Relaxed structures: amorphous Zn65Sn20Ga15 oxide

A learned potential made each cell by melting and quenching, and DFT then relaxed it at 0 K.

A cell of the glass, with its volume free (Ga6O55Sn9Zn28), relaxed in r2SCAN+rVV10:
98
Lattice="10.7204 0 0 0 10.7204 0 0 0 10.7204" pbc="T T T"
O 9.926 10.361 0.041
Zn 7.047 8.346 0.135
O 6.316 3.752 0.163
O 8.193 1.798 0.348
Ga 3.849 0.395 0.402
Sn 10.56 8.591 0.617
Sn 5.576 5.455 0.763
O 5.732 0.413 0.881
O 10.193 4.834 0.857
O 1.372 7.414 0.911
O 8.84 7.625 1.031
O 4.112 6.623 1.301
Ga 9.361 0.824 1.4
Zn 6.484 2.32 1.426
O 2.503 1.017 1.552
Zn 0.834 5.822 1.822
O 6.325 8.473 2.027
Ga 2.859 2.699 2.314
O 4.678 2.788 2.317
O 10.629 1.677 2.401
O 1.876 4.234 2.43
O 0.279 9.455 2.42
Ga 6.516 10.268 2.405
O 6.565 5.788 2.535
O 8.342 10.469 2.541
Zn 10.486 3.582 2.599
Zn 7.923 7.219 2.661
Zn 5.007 7.328 2.909
Sn 1.352 0.345 3.193
O 7.231 2.696 3.174
Zn 2.039 8.114 3.472
O 2.869 9.761 3.541
O 0.976 6.608 3.643
Zn 7.664 4.489 3.706
O 9.532 4.75 3.729
O 5.615 0.229 3.797
Zn 9.561 9.546 3.876
O 2.264 2.007 4.001
Sn 5.545 2.221 4.128
Zn 2.503 5.3 4.101
O 3.66 6.901 4.116
O 8.804 7.79 4.263
Zn 10.176 6.266 4.737
O 4.415 3.887 4.791
O 0.201 10.589 4.827
Zn 4.2 10.016 4.962
O 7.176 5.41 5.478
Zn 7.323 7.427 5.461
O 4.26 1.215 5.638
O 5.72 8.563 5.653
Sn 2.912 2.784 5.784
O 1.888 4.497 5.769
O 6.52 2.769 5.91
Zn 4.048 7.418 5.925
Ga 5.542 4.452 6.283
O 3.057 9.028 6.371
Zn 0.845 0.063 6.605
O 7.094 0.22 6.703
O 10.085 6.015 6.69
Zn 8.658 1.358 6.83
O 9.326 3.141 6.794
O 1.513 2.001 6.968
Zn 0.461 3.798 6.965
O 4.479 5.878 6.988
Sn 8.456 4.931 7.121
Sn 5.568 1.502 7.22
O 7.79 7.772 7.355
O 4.271 3.144 7.465
Sn 6.357 9.216 7.541
O 9.744 10.63 7.594
O 6.621 4.781 7.934
O 4.843 10.54 8.087
Zn 2.982 5.432 8.208
Zn 0.518 6.638 8.316
Zn 9.113 8.918 8.296
Sn 3.216 9.217 8.371
O 1.656 10.484 8.399
O 1.214 4.798 8.549
Ga 5.654 6.253 8.612
O 5.069 8.01 8.55
Zn 2.194 1.762 8.85
O 6.618 2.057 8.846
O 2.37 7.366 8.772
O 9.04 4.689 9.114
Zn 10.601 0.542 9.208
O 7.393 9.533 9.385
Zn 4.897 3.261 9.469
O 10.112 7.723 9.458
O 4.418 5.213 9.672
O 0.549 2.178 9.779
Zn 7.908 3.29 9.755
O 3.753 1.805 9.933
Zn 7.011 0.555 10.013
Zn 0.156 3.97 10.004
O 6.802 6.508 10.232
O 3.433 9.458 10.418
Zn 8.953 6.085 10.487
Zn 3.046 7.508 10.703

A cell of the glass, with its volume free (Ga6O55Sn9Zn28), relaxed in r2SCAN+rVV10:
98
Lattice="10.6519 0 0 0 10.6519 0 0 0 10.6519" pbc="T T T"
Zn 9.861 0.633 0.056
Zn 6.56 10.45 0.401
Ga 1.905 5.77 0.565
O 5.977 2.479 0.787
Ga 5.911 7.145 0.751
O 0.169 5.193 0.914
O 8.467 4.058 1.067
Zn 0.665 8.998 1.09
O 3.068 1.276 1.157
O 5.62 5.32 1.164
O 9.56 8.117 1.342
Sn 9.004 6.127 1.456
O 4.455 8.186 1.543
O 10.182 0.073 1.87
Zn 3.505 10.04 1.949
O 7.285 7.179 2.111
O 2.565 5.595 2.304
O 7.036 10.488 2.269
O 2.001 8.839 2.45
Zn 6.134 1.867 2.586
Zn 4.494 4.951 2.672
Zn 8.705 9.514 2.756
Zn 2.994 2.173 2.921
Zn 0.891 4.67 2.995
Zn 3.277 7.382 3.125
O 1.066 2.653 3.177
O 4.588 3.169 3.198
O 9.812 5.71 3.242
Ga 0.094 1.089 3.255
O 4.265 0.258 3.452
Ga 6.545 7.256 3.756
O 4.911 6.428 3.958
Zn 0.889 8.553 4.065
Zn 6.048 10.36 4.117
O 1.128 10.62 4.446
O 9.397 1.076 4.54
O 6.476 1.607 4.463
O 9.665 8.827 4.504
O 6.861 8.767 4.764
Zn 2.991 0.306 4.935
O 2.276 7.457 4.881
O 7.559 6.275 4.979
Zn 4.941 2.707 5.096
O 0.746 4.715 5.061
Sn 9.399 5.357 5.137
O 2.909 2.248 5.306
Zn 8.002 2.137 5.414
Zn 1.037 2.833 5.435
Zn 2.056 5.855 5.926
Zn 5.723 5.869 5.89
Sn 10.324 10.515 5.928
O 8.935 3.703 6.013
Ga 8.283 8.12 5.957
O 5.81 4.041 6.218
O 3.723 9.929 6.289
O 9.608 6.714 6.575
Zn 3.114 8.153 6.587
O 0.266 1.676 6.849
O 8.814 9.671 6.9
O 5.022 1.785 7.133
O 4.586 6.873 7.05
Zn 3.255 2.723 7.198
O 2.783 4.548 7.209
O 1.009 9.767 7.282
O 7.793 1.855 7.471
O 7.293 7.178 7.544
Ga 6.345 3.07 7.69
O 1.732 6.93 7.707
O 6.123 9.723 7.656
Zn 9.514 2.824 7.823
Sn 4.399 0.067 7.99
Zn 7.721 0.046 8.15
Sn 8.711 6.039 8.42
Sn 5.647 7.953 8.422
Zn 1.339 5.069 8.452
Zn 1.066 0.872 8.619
O 10.155 4.635 8.648
O 7.491 4.275 8.704
Zn 4.005 5.267 8.657
Sn 0.871 8.384 8.734
O 2.925 1.499 8.751
O 3.667 8.964 8.779
O 9.734 7.642 9.138
O 5.1 3.592 9.26
O 10.389 2.097 9.609
O 4.819 6.664 9.757
O 5.17 0.479 9.865
O 2.543 4.607 9.975
O 0.722 9.979 9.982
O 8.263 10.531 10.005
O 6.536 8.526 10.268
Zn 8.539 8.613 10.314
Sn 4.171 2.115 10.392
O 7.883 6.195 10.357
O 1.695 7.499 10.531
Zn 3.516 8.149 10.496
Zn 10.091 3.701 10.552
Sn 6.759 4.203 10.633

A cell of the glass, with its volume free (Ga8O57Sn8Zn29), relaxed in r2SCAN+rVV10:
102
Lattice="10.7008 0 0 0 10.7008 0 0 0 10.7008" pbc="T T T"
O 7.446 2.489 0.03
O 4.177 7.879 0.046
O 2.292 6.168 0.44
O 9.488 0.008 0.55
O 10.324 3.224 0.644
Sn 1.021 4.647 0.635
O 7.051 7.739 0.555
Zn 0.281 1.498 0.75
Ga 1.649 7.797 0.825
O 2.546 3.342 1.015
O 5.362 4.984 1.002
O 6.195 10.27 0.978
Zn 8.547 3.544 1.187
Zn 4.994 1.002 1.462
O 10.53 8.058 1.505
O 8.368 5.507 1.614
O 3.311 10.696 1.643
Zn 4.031 3.999 2.022
Zn 6.513 5.886 2.234
Zn 6.754 8.862 2.183
O 0.746 0.497 2.315
Sn 10.012 9.819 2.367
O 0.559 5.41 2.457
O 2.33 8.199 2.538
O 5.175 2.512 2.637
O 8.78 3.123 3.18
Zn 9.46 5.072 3.242
O 5.783 7.511 3.16
O 8.283 9.465 3.157
O 3.557 5.293 3.421
Sn 2.289 10.32 3.374
Zn 0.541 7.423 3.526
Zn 6.884 2.881 3.563
Sn 3.744 7.382 3.785
Zn 1.666 4.901 3.937
O 6.656 4.881 4.011
O 0.569 9.432 4.18
Zn 4.557 1.679 4.31
O 9.676 6.636 4.338
O 3.856 9.363 4.303
O 6.449 0.987 4.497
O 2.75 1.194 4.61
O 0.4 3.621 4.749
Ga 9.587 2.551 4.822
Zn 7.945 10.419 4.808
Zn 4.862 4.893 4.859
O 1.955 6.759 4.89
Zn 6.726 7.366 5.004
O 9.592 0.707 5.089
O 4.785 6.877 5.439
Zn 5.243 9.866 5.502
O 4.967 3.095 5.617
Zn 1.848 2.803 5.705
Zn 7.409 4.693 5.847
O 8.125 2.977 5.894
O 6.949 9.118 5.869
Ga 9.668 6.989 6.121
Zn 6.54 1.846 6.29
O 2.79 4.417 6.424
O 7.918 6.457 6.41
Sn 0.094 10.325 6.384
O 9.55 8.764 6.519
Ga 2 6.108 6.638
Zn 2.932 0.578 6.822
O 1.067 1.435 6.759
O 4.913 0.437 6.851
O 1.911 9.595 6.909
O 5.755 5.186 7.136
O 0.194 5.976 7.15
Zn 4.734 7.005 7.349
Sn 4.468 3.711 7.511
Zn 7.846 9.077 7.755
O 2.945 6.936 7.966
O 3.432 2.1 8.124
O 6.21 2.51 8.147
O 9.99 0.09 8.24
Zn 7.101 6.217 8.191
O 9.704 3.293 8.262
O 6.108 7.888 8.367
Zn 0.233 1.808 8.518
Zn 2.553 8.726 8.503
Ga 10.648 4.808 8.61
Ga 5.142 0.909 8.706
Zn 7.931 3.237 8.891
O 6.746 10.44 9.075
O 8.943 8.119 9.25
O 1.467 4.004 9.325
O 3.983 10.089 9.295
O 4.23 4.325 9.424
O 7.794 5.183 9.556
Zn 10.183 9.54 9.694
Ga 2.907 2.814 9.882
O 1.632 1.278 10.018
Sn 5.709 8.9 10.106
O 10.449 5.857 10.166
O 1.492 9.134 10.213
O 4.592 1.782 10.396
Zn 5.758 3.484 10.533
Zn 4.124 6.009 10.47
Ga 2.716 10.581 10.601
Zn 7.688 0.541 10.673
Sn 8.675 6.685 10.661

A cell of the glass, with its volume free (Ga6O56Sn9Zn29), relaxed in r2SCAN+rVV10:
100
Lattice="10.5709 0 0 0 10.5709 0 0 0 10.5709" pbc="T T T"
Ga 5.875 9.697 0.021
O 0.978 2.22 0.139
Zn 3.696 6.945 0.157
O 4.308 2.79 0.314
Ga 9.079 5.717 0.399
O 7.278 8.601 0.371
Zn 1.2 8.148 0.465
O 9.964 7.325 0.631
O 4.396 8.836 0.607
O 5.573 6.213 0.703
O 6.056 0.794 0.82
Zn 4.813 4.538 0.84
O 2.962 5.254 1.049
Sn 1.063 0.45 1.095
Ga 7.732 1.693 1.288
Sn 8.975 8.943 1.412
Zn 0.159 3.383 1.535
O 3.046 0.435 1.802
O 8.05 5.362 1.833
Sn 4.6 1.782 2.037
O 2.476 7.776 1.994
O 6.391 2.924 2.111
O 8.385 0.179 2.219
O 0.327 9.411 2.175
Zn 6.522 6.788 2.315
O 8.95 2.68 2.453
Sn 3.901 9.239 2.546
Sn 2.073 5.922 2.736
O 0.656 1.497 2.833
O 0.986 4.302 2.941
O 8.181 7.924 2.991
O 5.127 0.338 3.336
Sn 7.713 4.05 3.35
O 5.326 8.054 3.313
O 3.737 2.97 3.449
Sn 9.485 0.933 3.731
O 6.187 5.312 3.759
Zn 1.007 8.9 3.992
Zn 1.697 2.861 4.119
O 3.496 5.827 4.124
O 0.75 6.942 4.126
Zn 9.305 6.797 4.166
O 2.922 9.233 4.363
Zn 6.929 8.638 4.457
Sn 4.727 4.295 4.553
O 8.956 4.959 4.582
Ga 6.114 0.983 4.736
O 7.694 0.025 4.759
O 6.633 2.801 4.934
Zn 4 7.605 5.013
O 10.449 10.184 5.001
O 9.542 2.153 5.329
O 2.11 1.594 5.619
O 8.543 7.907 5.675
Zn 3.22 0.002 5.807
O 1.219 4.134 5.751
Zn 1.284 6.084 5.88
O 5.522 8.531 5.944
Zn 9.886 4.157 6.042
O 5.066 0.742 6.239
Zn 8.928 9.757 6.214
Zn 0.403 1.121 6.33
O 4.219 3.988 6.417
Zn 7.986 2.112 6.545
O 2.948 6.793 6.526
O 7.242 5.754 6.912
Zn 2.254 3.064 7.012
Zn 5.836 7.051 7.104
Zn 4.859 2.349 7.3
O 10.399 6.113 7.4
Zn 6.119 9.847 7.353
O 7.808 0.417 7.503
O 2.574 9.692 7.483
Sn 8.72 7.202 7.57
O 8.923 3.465 7.676
Zn 3.688 5.357 7.755
O 9.691 9.047 8.017
Zn 2.993 7.923 8.079
O 10.516 1.097 8.211
Ga 7.466 4.48 8.208
O 7.075 8.208 8.252
O 3.265 1.926 8.371
O 6.086 3.322 8.494
Zn 0.853 9.763 8.453
O 2.232 4.373 8.569
O 4.658 6.781 8.689
Zn 3.35 0.125 9.038
Ga 8.974 0.221 8.985
O 5.33 10.549 9.027
Zn 0.868 5.644 9.068
Zn 9.977 2.785 9.316
O 8.063 5.861 9.391
O 1.984 7.173 9.568
Zn 5.974 1.866 9.69
Zn 6.48 7.06 9.796
Zn 2.608 3.035 9.919
O 8.221 1.825 10.046
O 1.863 9.941 10.148
O 10.322 4.492 10.375
O 9.796 10.221 10.569

A cell of the glass, with its volume free (Ga6O55Sn9Zn28), relaxed in r2SCAN+rVV10:
98
Lattice="10.647 0 0 0 10.647 0 0 0 10.647" pbc="T T T"
Sn 8.441 1.413 0.046
Zn 1.12 0.217 0.119
O 6.532 2.057 0.084
O 4.789 8.07 0.053
Zn 2.569 5.225 0.221
Zn 10.579 7.042 0.185
O 9.905 0.045 0.45
O 1.909 6.969 0.63
O 7.274 5.908 0.919
Zn 5.343 6.402 0.93
Ga 3.164 2.296 1.235
O 9.196 2.868 1.344
Zn 4.369 9.533 1.294
O 1.565 1.435 1.615
O 10.32 5.142 1.625
O 4.741 3.229 1.705
O 10.139 8.173 1.712
O 7.72 0.555 1.826
O 2.307 4.043 1.769
Sn 8.323 4.627 1.961
O 4.277 0.729 2.087
Sn 6.049 1.713 2.114
Zn 9.291 9.817 2.187
Zn 1.28 7.958 2.352
O 4.613 6.094 2.696
O 5.651 9.031 2.771
O 7.09 3.299 2.929
O 2.926 8.808 2.898
Sn 1.042 4.804 3.114
Zn 8.762 1.99 3.246
Ga 0.927 1.461 3.326
Zn 4.206 4.314 3.288
O 10.019 0.5 3.568
O 8.579 5.576 3.704
O 0.885 6.663 3.833
Sn 4.403 7.708 3.783
O 8.41 9.063 3.848
Zn 3.492 10.548 3.789
O 0.227 3.139 3.965
O 6.527 1.026 4.146
Ga 8.134 7.293 4.127
O 2.22 1.052 4.519
O 2.559 4.573 4.476
Sn 6.54 9.696 4.515
O 4.667 2.983 4.666
O 6.364 7.501 4.712
O 8.549 3.007 4.996
O 4.567 9.502 5.161
Sn 6.5 2.75 5.317
Zn 9.578 10.354 5.378
Ga 8.48 4.926 5.532
Zn 0.113 7.23 5.452
Zn 3.015 2.469 5.553
O 3.819 6.85 5.565
Ga 10.393 2.891 5.886
O 6.679 4.718 5.86
O 8.789 6.801 5.871
Ga 2.613 5.44 6.126
Zn 5.741 6.299 6.131
O 7.551 9.847 6.274
O 10.143 1.19 6.442
O 10.313 8.869 6.413
O 1.445 3.375 6.611
Zn 4.187 8.52 6.833
O 1.231 6.455 6.915
O 9.547 4.298 6.95
O 6.821 2.193 7.182
Zn 8.449 8.295 7.163
O 3.563 1.666 7.345
O 3.566 4.606 7.512
Zn 6.892 0.384 7.749
Zn 1.031 8.542 7.705
O 5.421 7.282 7.758
Zn 7.958 3.468 8.129
Zn 0.162 5.353 8.108
O 2.848 9.069 8.083
Zn 10.186 1.143 8.315
Sn 2.442 3.031 8.382
Zn 4.957 5.535 8.503
O 5.333 10.223 8.561
Sn 3.473 0.298 8.815
O 8.438 0.219 8.971
O 1.407 1.182 8.965
O 6.715 4.679 8.969
O 7.904 8.029 9.034
Zn 5.985 8.504 9.241
O 9.346 2.696 9.337
O 1.373 4.311 9.49
O 0.429 8.555 9.505
Zn 7.837 6.122 9.637
O 9.73 5.726 9.664
Zn 9.31 9.245 9.766
O 3.622 2.279 9.995
Zn 2.739 8.205 10.063
Zn 5.444 3.561 10.293
O 4.397 5.202 10.321
Zn 10.372 3.961 10.551
O 2.926 10.115 10.594

A cell of the glass, with its volume free (Ga8O57Sn8Zn29), relaxed in r2SCAN+rVV10:
102
Lattice="10.7143 0 0 0 10.7143 0 0 0 10.7143" pbc="T T T"
O 10.315 6.858 0.075
Zn 8.364 7.288 0.117
O 1.487 4.368 0.229
Sn 10.62 3.1 0.46
Ga 2.108 6.427 0.467
O 2.597 8.282 0.53
O 7.147 0.488 0.595
Zn 7.522 4.223 0.586
O 3.813 5.661 0.584
O 5.584 8.464 0.778
O 2.031 0.269 1.054
O 9.841 1.11 1.079
Zn 3.212 3.923 1.077
O 7.271 6.071 1.136
O 8.453 8.987 1.118
Zn 5.339 6.507 1.279
Zn 5.035 1.834 1.584
Zn 3.86 9.124 1.645
Ga 6.547 9.777 1.648
O 6.677 2.907 1.824
O 9.606 4.392 1.804
Zn 10.324 6.232 1.938
Zn 8.104 1.557 1.957
O 0.357 9.243 2.123
O 4.914 10.702 2.184
O 1.494 6.369 2.271
O 0.678 2.619 2.451
Sn 0.712 0.527 2.578
O 3.796 3.005 2.637
Ga 9.295 9.09 2.873
Zn 7.414 6.142 3.108
Zn 1.604 8.092 3.148
O 5.478 6.112 3.261
O 9.164 7.247 3.321
O 7.453 9.686 3.287
Sn 9.9 3.681 3.647
Zn 4.464 4.58 3.584
Zn 6.78 3.184 3.697
O 3.427 8.683 3.694
O 8.54 2.065 3.816
Zn 3.826 10.706 3.904
O 2.132 0.792 3.98
O 9.992 10.591 3.956
Zn 2.252 2.723 4.08
O 8.086 4.616 4.107
O 0.052 5.239 4.658
O 2.949 4.352 4.864
Zn 1.851 5.942 5.006
O 0.804 7.76 4.963
O 5.288 0.253 5.113
O 0.226 2.618 5.105
O 5.643 3.457 5.194
Ga 9.785 6.98 5.167
Sn 6.848 9.712 5.164
Sn 9.526 1.175 5.532
Ga 3.907 8.182 5.468
O 5.738 8.162 5.704
O 8.403 8.445 5.755
Zn 7.496 4.25 6.028
Zn 5.358 1.831 6.19
O 7.812 0.33 6.264
Zn 4.335 4.826 6.268
O 3.312 6.623 6.278
Zn 10.301 4.256 6.395
O 8.858 5.894 6.364
Zn 7.168 6.954 6.366
Zn 1.087 9.083 6.427
O 2.991 9.482 6.479
O 8.841 2.912 6.614
O 10.577 10.651 6.796
O 6.193 5.352 6.999
O 3.853 1.745 7.531
O 10.574 7.913 7.494
Zn 9.108 9.193 7.519
Ga 3.654 10.604 7.806
O 6.487 2.291 7.903
O 0.196 4.702 8.097
Zn 7.046 0.384 8.165
O 3.609 4.424 8.174
Zn 3.486 6.557 8.366
O 5.324 10.219 8.42
Zn 0.287 0.677 8.545
Zn 8.408 2.838 8.52
Ga 6.549 5.799 8.804
Sn 10.425 6.48 8.83
O 8.926 0.993 8.875
Sn 4.897 3.024 8.86
O 5.237 7.074 8.923
Zn 1.816 4.138 8.951
O 8.26 6.504 9.02
O 7.816 9.312 9.038
O 2.309 10.495 9.088
O 1.806 6.534 9.283
Zn 5.868 8.76 9.508
O 0.93 2.24 9.559
O 6.192 4.284 9.773
O 10.605 9.753 9.781
Zn 2.547 1.359 10.248
O 8.97 3.585 10.158
Sn 8.858 10.449 10.438
O 4.105 2.394 10.582
Ga 1.475 9.551 10.628
